Relaxed point defects in NbSb3O8 (P1)

Each is one defect in a periodic cell, named by the atoms that it adds and removes. Nearby atoms may have rearranged, and its site needn't be the most stable one. Unless it was free, the lattice is the bulk crystal's, which may come from another functional.

N in place of one O atom (NNb16O127Sb48, charge +1), loosely relaxed in r2SCAN:
192
Lattice="0.0188 -11.0179 -0.0069 9.7878 5.5059 0.0039 -0.0029 -0.0306 23.7353" pbc="T T T"
Nb 4.91 -5.518 0.047
O 5.936 -7.059 0.517
O 1.028 -7.048 0.528
O 1.064 -1.522 0.548
O 5.92 -1.538 0.533
O 1.466 -9.769 0.586
O 1.444 -4.264 0.58
O 6.34 -4.265 0.612
O 6.337 1.229 0.582
O 3.245 -7.947 1.796
O 9.043 -5.192 1.83
O 3.264 -2.494 1.781
O 8.12 -2.428 1.8
O 4.052 0.255 1.761
O 8.996 0.322 1.822
O 8.114 3.066 1.795
O 4.141 -5.281 1.912
Sb 7.57 -6.043 2.935
Sb 9.548 -3.307 2.93
Sb 2.634 -0.677 2.855
Sb 7.556 -0.551 2.944
Sb 4.562 2.108 2.945
Sb 9.523 2.195 2.943
Sb 2.589 -6.053 3.039
Sb 4.676 -3.361 2.969
O 3.12 1.103 3.934
O 8.144 -4.261 4.036
O 4.054 -1.553 4.027
O 8.947 -1.522 4.049
O 3.262 -4.304 4.083
O 8.135 1.223 4.062
O 8.903 3.966 4.063
N 3.844 -7.313 4.302
O 6.353 -5.801 5.115
O 1.481 -5.833 5.219
O 0.926 -3.091 5.245
O 0.796 -8.68 5.274
O 5.81 -3.072 5.253
O 1.451 -0.38 5.258
O 6.409 -0.374 5.26
O 5.847 2.44 5.425
O 3.303 -7.874 5.52
Nb 2.251 -9.763 5.779
Nb 0.025 -6.824 5.934
Nb 7.3 -4.018 5.926
Nb 4.85 -1.31 5.934
Nb 7.234 1.332 5.937
Nb 5.016 -6.733 6.01
Nb 2.366 -4.068 5.963
Nb 9.662 4.081 6.006
O 3.941 0.253 6.432
O 8.733 -5.42 6.488
O 3.41 -2.601 6.528
O 3.851 -5.39 6.59
O 8.307 -2.619 6.591
O 8.796 0.085 6.584
O 8.358 2.786 6.605
O 1.75 -9.913 7.712
O 0.9 -7.267 7.714
O 6.46 -4.554 7.691
O 5.665 -1.743 7.746
O 5.648 -7.295 7.811
O 1.587 -4.488 7.762
O 0.791 -1.715 7.771
O 6.524 0.961 7.797
Sb 0.274 -9.107 8.862
Sb 2.239 -6.328 8.943
Sb 0.164 -3.611 8.942
Sb 5.092 -3.629 8.893
Sb 7.127 -0.891 8.896
Sb 7.113 -6.412 8.966
Sb 2.246 -0.9 8.95
Sb 5.07 1.814 8.955
O 1.682 -8.155 9.969
O 0.748 -5.42 9.972
O 5.673 -5.424 9.982
O 1.659 -2.677 9.974
O 6.553 -2.697 9.955
O 0.8 0.098 9.957
O 5.671 0.057 9.995
O 6.515 2.81 9.999
O 8.804 -3.942 11.132
O 8.298 4.319 11.133
O 3.429 -6.685 11.156
O 3.9 -3.936 11.162
O 3.405 -1.179 11.153
O 8.307 -1.184 11.156
O 3.911 1.57 11.153
O 8.793 1.571 11.163
Sb 9.783 -5.529 11.844
Sb 2.457 -8.286 11.859
Sb 4.886 -5.529 11.872
Sb 2.438 -2.783 11.872
Sb 7.341 -2.79 11.851
Sb 4.878 -0.038 11.881
Sb 9.766 -0.034 11.875
Sb 7.327 2.721 11.878
O 1.459 -9.849 12.454
O 0.992 -7.096 12.468
O 5.891 -7.094 12.474
O 1.438 -4.345 12.47
O 6.35 -4.348 12.475
O 0.968 -1.585 12.454
O 5.872 -1.606 12.468
O 6.335 1.157 12.488
O 9.01 -5.256 13.65
O 3.227 -8.012 13.657
O 4.114 -5.256 13.673
O 3.206 -2.5 13.667
O 8.116 -2.504 13.652
O 4.101 0.248 13.675
O 8.999 0.248 13.674
O 8.109 3.009 13.665
Sb 2.657 -6.121 14.813
Sb 7.559 -6.119 14.803
Sb 4.691 -3.332 14.816
Sb 9.589 -3.342 14.801
Sb 2.643 -0.609 14.824
Sb 7.543 -0.62 14.812
Sb 4.686 2.174 14.821
Sb 9.585 2.171 14.821
O 4.082 -7.096 15.875
O 3.269 -4.331 15.879
O 8.168 -4.332 15.874
O 4.067 -1.586 15.882
O 8.971 -1.591 15.874
O 3.262 1.179 15.884
O 8.155 1.176 15.877
O 8.967 3.926 15.875
O 1.018 -8.589 17.066
O 1.494 -5.837 17.1
O 6.393 -5.837 17.103
O 1.004 -3.08 17.063
O 5.902 -3.083 17.067
O 1.49 -0.328 17.105
O 6.381 -0.331 17.102
O 5.892 2.427 17.07
Sb 2.429 -4.222 17.741
Sb 7.328 -4.223 17.743
Sb 2.425 1.287 17.747
Sb 7.319 1.283 17.739
Nb 4.905 -6.969 17.801
Nb 4.893 -1.465 17.81
Nb 9.793 -1.467 17.797
Nb 9.781 4.046 17.807
O 3.877 -5.442 18.329
O 8.778 -5.441 18.326
O 3.872 0.068 18.337
O 8.768 0.063 18.326
O 3.486 -8.224 18.379
O 3.469 -2.715 18.38
O 8.371 -2.718 18.381
O 8.363 2.791 18.372
O 1.679 -10.029 19.572
O 0.826 -7.279 19.605
O 5.728 -7.275 19.607
O 1.665 -4.524 19.574
O 6.566 -4.528 19.583
O 0.808 -1.769 19.609
O 5.715 -1.775 19.608
O 6.565 0.986 19.574
Sb 0.258 -9.147 20.711
Sb 0.23 -3.652 20.715
Sb 5.14 -3.668 20.744
Sb 7.147 -0.888 20.743
Sb 5.135 1.866 20.713
Sb 2.257 -6.387 20.753
Sb 7.154 -6.384 20.764
Sb 2.248 -0.887 20.753
O 1.674 -8.184 21.819
O 0.829 -5.422 21.808
O 5.734 -5.424 21.833
O 1.653 -2.688 21.815
O 6.559 -2.686 21.825
O 0.83 0.09 21.817
O 5.722 0.083 21.794
O 6.554 2.825 21.823
O 3.915 -3.94 23.045
O 8.8 -3.924 23.047
O 3.423 -1.188 23.015
O 3.901 1.594 23.022
O 8.797 1.584 23.02
O 3.412 -6.657 23.062
O 8.305 -1.163 23.057
O 8.318 4.338 23.074
Sb 2.492 -8.283 23.689
Nb 0.019 -5.538 23.727
Sb 2.48 -2.792 23.671
Sb 7.366 -2.779 23.693
Nb 0.018 -0.019 23.726
Nb 4.911 -0.032 23.703
Sb 7.369 2.717 23.688

N in place of one O atom (NNb16O127Sb48, charge +3), loosely relaxed in r2SCAN:
192
Lattice="0.0188 -11.0179 -0.0069 9.7878 5.5059 0.0039 -0.0029 -0.0306 23.7353" pbc="T T T"
Nb 0.022 -5.526 0.041
Nb 0.056 0.025 0.038
Sb 7.394 2.707 0.038
Nb 4.935 -5.512 0.072
Nb 4.899 -0.036 0.052
O 1.502 -9.79 0.519
O 1.048 -7.076 0.487
O 5.944 -7.068 0.546
O 1.482 -4.305 0.537
O 1.007 -1.571 0.477
O 5.913 -1.581 0.487
O 6.368 -4.271 0.61
O 6.345 1.192 0.625
O 3.243 -7.959 1.776
O 4.1 -5.2 1.822
O 9.026 -5.22 1.796
O 3.223 -2.447 1.779
O 8.142 -2.441 1.786
O 4.075 0.291 1.811
O 9.013 0.29 1.82
O 8.14 3.055 1.831
Sb 4.649 -3.3 2.943
Sb 4.642 2.2 2.948
Sb 2.656 -6.059 2.996
Sb 7.579 -6.049 2.98
Sb 9.568 -3.285 2.965
Sb 7.56 -0.551 2.977
Sb 2.636 -0.545 3.002
Sb 9.578 2.203 2.992
O 4.075 -7.056 4.025
O 3.259 -4.297 4.04
O 8.179 -4.297 4.037
O 4.052 -1.543 4.031
O 8.966 -1.548 4.034
O 3.247 1.211 4.042
O 8.172 1.205 4.049
O 8.969 3.966 4.042
O 0.938 -8.64 5.22
O 1.53 -5.9 5.232
O 6.43 -5.891 5.226
O 0.928 -3.135 5.219
O 5.832 -3.123 5.225
O 1.526 -0.389 5.238
O 6.411 -0.379 5.234
O 5.83 2.385 5.226
Nb 2.4 -9.599 5.928
Nb 0.04 -6.851 5.946
Nb 4.942 -6.848 5.928
Nb 2.392 -4.097 5.927
Nb 7.288 -4.092 5.92
Nb 0.028 -1.336 5.936
Nb 4.922 -1.337 5.925
Nb 7.287 1.416 5.923
O 3.49 -8.206 6.508
O 3.883 -5.445 6.516
O 8.788 -5.442 6.517
O 3.473 -2.7 6.514
O 8.376 -2.699 6.517
O 3.866 0.065 6.524
O 8.771 0.062 6.521
O 8.377 2.806 6.528
O 5.747 -7.297 7.74
O 6.522 -4.537 7.738
O 5.719 -1.781 7.743
O 6.515 0.969 7.745
O 1.628 -10.04 7.754
O 0.828 -7.289 7.762
O 1.604 -4.537 7.751
O 0.837 -1.785 7.754
Sb 0.196 -9.137 8.895
Sb 2.225 -6.358 8.907
Sb 7.154 -6.374 8.885
Sb 0.211 -3.591 8.877
Sb 5.104 -3.617 8.87
Sb 7.135 -0.869 8.868
Sb 2.243 -0.848 8.883
Sb 5.115 1.898 8.884
O 5.689 -5.436 9.948
O 1.62 -8.165 10.005
O 0.79 -5.401 10.012
O 1.666 -2.683 9.982
O 6.549 -2.677 9.972
O 0.786 0.081 9.977
O 5.714 0.09 9.979
O 6.558 2.835 9.981
O 3.443 -6.718 11.146
O 3.899 -3.961 11.127
O 3.459 -1.188 11.146
O 8.355 -1.219 11.142
O 8.823 -3.939 11.158
O 3.933 1.567 11.17
O 8.807 1.604 11.204
O 8.304 4.338 11.181
Sb 2.482 -8.325 11.813
Sb 4.917 -5.544 11.805
Sb 2.478 -2.777 11.83
Sb 7.34 -2.806 11.839
Sb -0.001 -0.032 11.842
Sb 4.918 -0.045 11.83
Sb 9.717 -0.009 11.837
Sb 7.318 2.742 11.868
O 1.454 -9.825 12.474
O 5.874 -7.101 12.476
O 1.133 -6.96 12.547
O 6.352 -4.362 12.471
O 1.019 -1.595 12.459
O 5.923 -1.575 12.491
O 6.316 1.183 12.528
O 1.502 -4.408 12.567
O 4.041 -5.308 13.573
O 3.235 -2.532 13.636
O 8.123 -2.488 13.638
O 4.048 0.239 13.628
O 3.157 -7.963 13.703
O 9.08 -5.251 13.661
O 9.009 0.209 13.677
O 8.075 3.045 13.673
Sb 2.252 -5.87 14.164
Sb 7.551 -6.077 14.696
Sb 2.556 -0.744 14.743
Sb 4.539 1.993 14.715
Sb 9.621 -3.295 14.803
Sb 7.517 -0.643 14.76
Sb 4.684 -3.338 14.911
Sb 9.503 2.244 14.933
O 8.211 -4.272 15.836
O 4.026 -1.589 15.849
O 3.082 1.08 15.774
O 3.198 -4.302 15.86
O 8.908 -1.583 15.899
O 8.032 1.238 15.898
O 8.865 3.957 15.891
N 4.373 -7.886 16.89
O 6.37 -5.605 16.882
O 5.956 -2.919 16.958
O 1.368 -0.403 17.025
O 0.883 -8.631 17.064
O 1.374 -5.806 17.054
O 0.849 -3.091 17.081
O 6.19 -0.161 17.054
O 5.763 2.748 17.308
Sb 2.332 -4.216 17.677
Sb 7.378 -4.062 17.664
Sb 2.281 1.189 17.65
Nb 4.828 -1.452 17.838
Nb 9.791 -1.42 17.8
Sb 7.257 1.266 17.789
O 3.548 -8.248 17.928
Nb 9.674 4.067 17.868
Nb 5.278 -6.446 18.179
O 8.724 -5.373 18.301
O 3.456 -2.759 18.308
O 3.747 0.049 18.297
O 8.703 0.081 18.343
O 3.686 -5.497 18.388
O 8.163 2.873 18.35
O 8.311 -2.635 18.509
O 6.269 -4.668 19.263
O 1.703 -9.955 19.528
O 1.604 -4.496 19.543
O 0.877 -7.251 19.551
O 5.684 -1.751 19.58
O 0.761 -1.718 19.589
O 6.513 0.998 19.606
O 5.706 -7.208 19.874
Sb 0.276 -9.134 20.724
Sb 2.258 -6.33 20.741
Sb 0.201 -3.685 20.77
Sb 5.116 -3.711 20.784
Sb 2.238 -0.907 20.781
Sb 7.145 -0.898 20.763
Sb 5.085 1.811 20.844
Sb 7.292 -6.483 21.075
O 1.717 -8.176 21.789
O 0.792 -5.423 21.78
O 1.665 -2.703 21.793
O 6.594 -2.726 21.769
O 0.812 0.09 21.778
O 5.715 0.064 21.827
O 5.823 -5.376 21.869
O 6.574 2.758 21.903
O 3.462 -6.655 23.024
O 8.807 -3.961 22.997
O 3.951 -3.914 22.996
O 3.391 -1.158 23.011
O 8.31 -1.179 23.024
O 3.956 1.599 23.001
O 8.819 1.576 23.042
O 8.263 4.317 23.02
Sb 2.538 -8.272 23.66
Sb 2.497 -2.797 23.677
Sb 7.405 -2.8 23.685

N in place of one O atom (NNb16O127Sb48, atomic moments summing to 0.7 μB), loosely relaxed in r2SCAN:
192
Lattice="0.0188 -11.0179 -0.0069 9.7878 5.5059 0.0039 -0.0029 -0.0306 23.7353" pbc="T T T"
Nb 0.024 -11.005 -0.001
Nb 0.015 -5.499 0
Nb 4.914 -5.499 0.002
Nb 4.903 0.007 0.009
O 1.024 -7.047 0.515
O 5.924 -7.046 0.525
O 1.013 -1.538 0.518
O 5.913 -1.538 0.527
O 1.46 -9.776 0.566
O 1.45 -4.267 0.571
O 6.347 -4.266 0.582
O 6.335 1.243 0.584
O 3.226 -7.952 1.786
O 4.102 -5.199 1.812
O 9.004 -5.205 1.81
O 3.216 -2.441 1.791
O 8.119 -2.442 1.795
O 4.089 0.309 1.814
O 8.996 0.306 1.815
O 8.109 3.066 1.799
Sb 4.642 -3.311 2.935
Sb 9.546 -3.307 2.944
Sb 4.631 2.198 2.939
Sb 9.537 2.2 2.944
Sb 2.659 -6.054 2.96
Sb 7.563 -6.06 2.958
Sb 7.555 -0.552 2.961
Sb 2.648 -0.547 2.966
O 4.055 -7.054 4.026
O 3.252 -4.297 4.037
O 8.156 -4.299 4.04
O 4.046 -1.544 4.031
O 8.949 -1.548 4.033
O 3.241 1.211 4.043
O 8.148 1.21 4.043
O 8.939 3.962 4.037
O 0.929 -8.635 5.226
O 1.503 -5.889 5.237
O 6.4 -5.89 5.235
O 0.922 -3.122 5.228
O 5.822 -3.125 5.224
O 1.493 -0.381 5.244
O 6.392 -0.381 5.241
O 5.814 2.384 5.229
Nb 2.38 -9.613 5.93
Nb 0.023 -6.857 5.942
Nb 4.915 -6.856 5.926
Nb 2.37 -4.103 5.932
Nb 7.273 -4.102 5.924
Nb 0.011 -1.348 5.942
Nb 4.907 -1.348 5.933
Nb 7.263 1.405 5.926
O 3.478 -8.221 6.511
O 3.858 -5.452 6.515
O 8.751 -5.457 6.517
O 3.47 -2.711 6.515
O 8.366 -2.712 6.518
O 3.848 0.056 6.519
O 8.744 0.051 6.522
O 8.359 2.794 6.523
O 5.715 -7.287 7.744
O 1.594 -4.516 7.749
O 6.491 -4.53 7.746
O 5.708 -1.776 7.75
O 1.612 -10.035 7.754
O 0.818 -7.28 7.753
O 0.803 -1.765 7.764
O 6.484 0.98 7.751
Sb 0.211 -9.13 8.924
Sb 2.225 -6.372 8.916
Sb 7.114 -6.369 8.896
Sb 0.188 -3.615 8.91
Sb 5.086 -3.617 8.903
Sb 2.218 -0.865 8.923
Sb 7.111 -0.862 8.906
Sb 5.081 1.889 8.905
O 1.66 -8.164 9.975
O 0.771 -5.424 9.983
O 5.664 -5.427 9.973
O 1.641 -2.673 9.983
O 6.544 -2.675 9.973
O 0.787 0.095 10.006
O 5.654 0.077 9.979
O 6.531 2.834 9.978
O 3.426 -6.682 11.152
O 3.893 -3.939 11.156
O 8.804 -3.932 11.176
O 3.397 -1.178 11.173
O 8.31 -1.18 11.16
O 3.867 1.551 11.161
O 8.786 1.573 11.168
O 8.298 4.316 11.158
Sb 2.464 -8.269 11.869
Sb 4.887 -5.525 11.863
Sb 2.432 -2.789 11.865
Sb 7.331 -2.777 11.856
Sb 4.87 -0.029 11.867
Sb 9.766 -0.026 11.871
Sb 7.316 2.722 11.863
Sb 9.734 5.457 11.885
O 0.986 -7.089 12.488
O 5.891 -7.084 12.472
O 1.436 -4.346 12.487
O 6.331 -4.331 12.474
O 0.967 -1.609 12.491
O 5.875 -1.585 12.476
O 6.315 1.172 12.479
N 1.484 -9.889 12.663
O 3.279 -7.953 13.658
O 8.947 -5.264 13.684
O 4.113 -5.241 13.668
O 3.215 -2.503 13.663
O 8.101 -2.507 13.659
O 4.109 0.247 13.675
O 8.987 0.259 13.674
O 8.087 3.005 13.667
Sb 2.669 -6.125 14.813
Sb 7.512 -6.145 14.846
Sb 9.558 -3.373 14.792
Sb 4.692 -3.332 14.812
Sb 2.639 -0.608 14.8
Sb 7.542 -0.616 14.828
Sb 4.69 2.175 14.833
Sb 9.57 2.167 14.805
O 4.097 -7.087 15.886
O 3.276 -4.326 15.886
O 8.143 -4.338 15.884
O 4.078 -1.58 15.879
O 8.973 -1.591 15.872
O 3.247 1.186 15.875
O 8.149 1.178 15.883
O 8.945 3.916 15.889
O 1.015 -8.592 17.046
O 1.501 -5.838 17.109
O 6.394 -5.839 17.111
O 1.004 -3.082 17.07
O 5.904 -3.079 17.084
O 1.477 -0.329 17.114
O 6.38 -0.325 17.108
O 5.896 2.432 17.081
Sb 2.432 -4.219 17.744
Sb 2.415 1.288 17.743
Nb 0.009 -6.974 17.79
Nb 4.899 -6.971 17.82
Sb 7.327 -4.224 17.756
Nb 4.887 -1.462 17.798
Sb 7.319 1.284 17.753
Nb 9.782 4.041 17.808
O 3.883 -5.432 18.339
O 8.775 -5.447 18.334
O 3.867 0.075 18.327
O 8.768 0.058 18.318
O 3.475 -8.219 18.371
O 3.466 -2.708 18.382
O 8.378 -2.722 18.38
O 8.364 2.784 18.392
O 1.673 -10.026 19.569
O 0.83 -7.281 19.593
O 5.719 -7.276 19.615
O 1.666 -4.519 19.576
O 6.57 -4.517 19.586
O 0.813 -1.768 19.609
O 5.706 -1.766 19.612
O 6.561 0.985 19.585
Sb 0.246 -9.156 20.715
Sb 0.235 -3.648 20.721
Sb 5.135 -3.648 20.722
Sb 5.125 1.848 20.736
Sb 2.251 -6.386 20.752
Sb 7.154 -6.394 20.768
Sb 2.241 -0.879 20.758
Sb 7.142 -0.886 20.758
O 1.668 -8.188 21.811
O 0.82 -5.423 21.8
O 5.726 -5.42 21.811
O 1.659 -2.681 21.816
O 6.552 -2.68 21.823
O 0.812 0.09 21.804
O 5.719 0.087 21.813
O 6.543 2.824 21.827
O 3.412 -6.661 23.043
O 3.911 -3.909 23.025
O 8.804 -3.914 23.024
O 3.401 -1.151 23.046
O 8.297 -1.154 23.05
O 3.902 1.599 23.021
O 8.796 1.596 23.029
O 8.287 4.354 23.049
Sb 2.485 -8.282 23.678
Sb 2.475 -2.774 23.684
Sb 7.373 -2.776 23.688
Sb 7.363 2.733 23.693

N in place of one O atom (NNb16O127Sb48, charge +2, atomic moments summing to 0.7 μB), loosely relaxed in r2SCAN:
192
Lattice="0.0188 -11.0179 -0.0069 9.7878 5.5059 0.0039 -0.0029 -0.0306 23.7353" pbc="T T T"
O 5.923 -3.812 0.549
O 6.413 -1.04 0.509
O 1.037 -9.331 0.564
O 1.548 -6.556 0.556
O 6.431 -6.564 0.582
O 1.025 -3.822 0.567
O 1.542 -1.055 0.592
O 5.859 1.712 0.644
O 3.256 -8.094 1.782
O 4.076 -5.289 1.756
O 9.008 -5.348 1.795
O 3.268 -2.569 1.776
O 8.122 -2.581 1.802
O 9.029 0.148 1.814
O 4.091 0.169 1.785
O 8.138 2.881 1.79
Sb 2.618 -6.221 2.738
Sb 7.577 -6.348 2.777
Sb 2.632 -0.841 2.765
Sb 4.662 1.892 2.766
Sb 9.515 -3.537 2.927
Sb 7.572 -0.75 2.891
Sb 9.593 1.967 2.929
Sb 4.679 -3.523 2.959
O 3.18 -4.364 4.013
O 4.053 -1.694 4.03
O 3.242 1.127 4.045
O 8.945 3.746 3.996
N 4.173 -7.038 4.055
O 8.107 -4.448 4.071
O 8.895 -1.722 4.089
O 8.2 1.035 4.083
O 5.167 -6.164 4.319
O 1.006 -3.105 5.223
O 6.27 -0.383 5.231
O 1.023 -8.62 5.267
O 1.375 -5.851 5.271
O 5.829 -3.278 5.284
O 1.223 -0.351 5.356
O 6.092 2.566 5.398
Nb 2.329 1.183 5.796
Nb 0.029 -6.946 5.906
Nb 2.433 -4.179 5.891
Nb 7.364 -4.168 5.934
Nb 4.85 -1.48 5.892
Nb 7.292 1.214 5.911
Nb 9.632 3.907 5.905
Nb 4.762 -7.116 6.157
O 8.104 -5.993 6.259
O 3.77 -0.101 6.535
O 3.477 -8.379 6.626
O 3.823 -5.54 6.574
O 3.485 -2.806 6.619
O 8.552 -0.267 6.648
O 8.519 -2.981 6.655
O 8.597 2.398 6.674
O 1.55 -4.552 7.736
O 6.468 -4.638 7.733
O 5.775 -1.849 7.722
O 1.589 -10.079 7.755
O 0.847 -7.321 7.771
O 0.712 -1.742 7.781
O 6.457 0.906 7.79
O 5.7 -7.346 7.887
Sb 2.183 -0.849 8.847
Sb 0.241 -9.112 8.905
Sb 2.209 -6.34 8.903
Sb 0.176 -3.605 8.89
Sb 5.128 -3.631 8.882
Sb 7.143 -0.863 8.853
Sb 7.141 -6.41 8.958
Sb 5.072 1.801 9.005
O 1.675 -8.19 10.014
O 0.782 -5.445 10.019
O 5.73 -5.446 10.039
O 1.635 -2.691 9.998
O 6.552 -2.714 10.007
O 5.699 0.036 10.04
O 0.807 0.075 10.031
O 6.522 2.786 10.064
O 3.496 -6.772 11.2
O 3.878 -4.016 11.204
O 8.776 -4.021 11.216
O 3.471 -1.257 11.208
O 8.373 -1.266 11.224
O 3.891 1.497 11.22
O 8.759 1.493 11.239
O 8.349 4.246 11.216
Sb 2.436 -2.83 11.843
Sb 2.457 -8.335 11.862
Sb 0.01 -5.583 11.874
Sb 4.912 -5.582 11.876
Sb 7.339 -2.838 11.858
Sb 0.006 -0.074 11.869
Sb 4.9 -0.096 11.892
Sb 7.327 2.666 11.898
O 1.411 -9.84 12.56
O 1.082 -7.078 12.568
O 5.969 -7.086 12.583
O 1.397 -4.334 12.559
O 6.293 -4.337 12.577
O 1.056 -1.578 12.563
O 5.958 -1.593 12.579
O 6.278 1.158 12.594
O 3.254 -8.069 13.686
O 4.098 -5.316 13.7
O 9.01 -5.321 13.7
O 3.233 -2.559 13.682
O 8.141 -2.566 13.691
O 4.086 0.186 13.71
O 9.004 0.186 13.713
O 8.132 2.946 13.709
Sb 2.655 -6.251 14.767
Sb 7.561 -6.248 14.774
Sb 4.68 -3.471 14.791
Sb 9.59 -3.477 14.79
Sb 2.639 -0.754 14.772
Sb 7.553 -0.75 14.77
Sb 4.676 2.03 14.803
Sb 9.585 2.033 14.809
O 4.082 -7.172 15.887
O 3.266 -4.411 15.905
O 8.177 -4.413 15.907
O 4.07 -1.664 15.89
O 8.976 -1.668 15.895
O 3.255 1.099 15.909
O 8.169 1.094 15.912
O 8.969 3.845 15.897
O 1.425 -8.126 17.078
O 5.96 -5.354 17.12
O 1.051 -5.348 17.129
O 1.414 -2.62 17.07
O 6.313 -2.622 17.07
O 1.048 0.159 17.13
O 5.945 0.157 17.12
O 6.303 2.889 17.07
Sb 2.484 -9.621 17.729
Nb 0.022 -6.867 17.709
Nb 4.915 -6.862 17.7
Sb 2.471 -4.108 17.734
Sb 7.373 -4.111 17.729
Nb 0.01 -1.356 17.715
Nb 4.91 -1.36 17.71
Sb 7.361 1.399 17.728
O 3.898 -8.472 18.404
O 3.441 -5.714 18.364
O 8.337 -5.717 18.371
O 3.882 -2.959 18.405
O 8.78 -2.962 18.412
O 3.431 -0.207 18.375
O 8.317 -0.211 18.384
O 8.773 2.544 18.407
O 1.659 -9.746 19.581
O 0.84 -7 19.601
O 5.751 -7.007 19.595
O 1.643 -4.235 19.587
O 6.55 -4.245 19.58
O 0.837 -1.495 19.599
O 5.752 -1.489 19.592
O 6.54 1.275 19.582
Sb 7.183 -0.514 20.624
Sb 0.249 -8.789 20.697
Sb 2.25 -6.02 20.675
Sb 7.166 -6.027 20.655
Sb 0.236 -3.281 20.709
Sb 5.158 -3.279 20.712
Sb 2.253 -0.518 20.657
Sb 5.127 2.245 20.688
O 1.695 -7.908 21.813
O 5.721 -5.152 21.783
O 0.802 -5.145 21.796
O 1.677 -2.394 21.824
O 6.613 -2.406 21.81
O 0.811 0.353 21.796
O 5.73 0.365 21.782
O 6.566 3.103 21.835
O 3.48 -4.224 22.992
O 8.38 -4.242 23.029
O 3.48 1.279 23.014
O 8.329 1.251 23.049
O 3.922 -7.01 23.074
O 3.898 -1.505 23.057
O 8.829 -1.525 23.079
O 8.801 3.986 23.103
Nb 4.924 0.023 23.546
Nb 0.02 -10.964 23.606
Sb 2.458 -8.221 23.634
Nb 4.912 -5.443 23.607
Sb 2.442 -2.713 23.643
Nb 9.784 0.048 23.636
Sb 7.355 -2.703 23.654
Sb 7.317 2.793 23.664
